Relaxed structures: Fm-3m Pt(111) on Pnna BiTaO4(010)

4 cells of Pt(111) on 1 of BiTaO4(010), with [1-21] along [001]; the film is strained by +3.0% and +1.2% in the plane and −2.6% along its normal. The learned potential PET-MAD placed the film on the substrate, for up to three pairs of terminations. DFT then relaxed up to 6 Å on each side of the interface, with the rest of the substrate held and the rest of the film rigid, and the same atoms of each slab alone.

The strained slab of Fm-3m Pt(111) alone (Pt24), relaxed in r2SCAN+rVV10:
24
Lattice="4.963 0 0 0 5.6338 0 0 0 25.6" pbc="T T F"
Pt 2.42 1.383 7.312
Pt 4.899 2.791 7.313
Pt 2.418 4.2 7.313
Pt 4.903 5.608 7.313
Pt 0.791 1.38 9.542
Pt 3.272 2.788 9.543
Pt 0.79 4.196 9.542
Pt 3.272 5.605 9.541
Pt 4.121 1.377 11.721
Pt 1.639 2.786 11.721
Pt 4.12 4.194 11.721
Pt 1.639 5.603 11.721
Pt 2.476 1.377 13.895
Pt 4.958 2.785 13.895
Pt 2.476 4.194 13.895
Pt 4.958 5.602 13.895
Pt 0.83 1.378 16.083
Pt 3.311 2.787 16.083
Pt 0.83 4.195 16.083
Pt 3.311 5.604 16.083
Pt 4.146 1.381 18.311
Pt 1.665 2.79 18.311
Pt 4.146 4.198 18.311
Pt 1.665 5.607 18.311
